Relaxed crystal structures

Nb2CN (R-3m), relaxed in r2SCAN:
{"group": "R-3m", "cell": {"a": 3.151, "c": 15.457}, "sites": [["Nb", "6c", 0, 0, 0.2565], ["C", "3a", 0, 0, 0], ["N", "3b", 0, 0, 0.5]]}

Nb2CN (I41/amd), relaxed in r2SCAN:
{"group": "I4_1/amd", "origin": 1, "cell": {"a": 4.443, "c": 8.941}, "sites": [["Nb", "8e", 0, 0, 0.2418], ["C", "4a", 0, 0, 0], ["N", "4b", 0, 0, 0.5]]}

Ta2CN (R-3m), relaxed in r2SCAN:
{"group": "R-3m", "cell": {"a": 3.141, "c": 15.416}, "sites": [["Ta", "6c", 0, 0, 0.2572], ["C", "3a", 0, 0, 0], ["N", "3b", 0, 0, 0.5]]}

Nb2CN (Pmmn), relaxed in r2SCAN:
{"group": "Pmmn", "origin": 2, "cell": {"a": 3.143, "b": 4.444, "c": 6.325}, "sites": [["Nb", "2b", 0.25, 0.75, 0.1131], ["Nb", "2b", 0.25, 0.75, 0.6368], ["C", "2a", 0.25, 0.25, 0.1263], ["N", "2a", 0.25, 0.25, 0.6242]]}

Nb2CN (R-3m), relaxed in r2SCAN:
{"group": "R-3m", "cell": {"a": 3.145, "c": 30.808}, "sites": [["Nb", "3a", 0, 0, 0], ["Nb", "3b", 0, 0, 0.5], ["Nb", "6c", 0, 0, 0.2502], ["C", "6c", 0, 0, 0.3758], ["N", "6c", 0, 0, 0.1259]]}

Nb2CN (P63/mmc), relaxed in r2SCAN:
{"group": "P6_3/mmc", "cell": {"a": 3.131, "c": 10.556}, "sites": [["Nb", "4f", "1/3", "2/3", 0.6135], ["N", "2c", "1/3", "2/3", 0.25], ["C", "2a", 0, 0, 0]]}
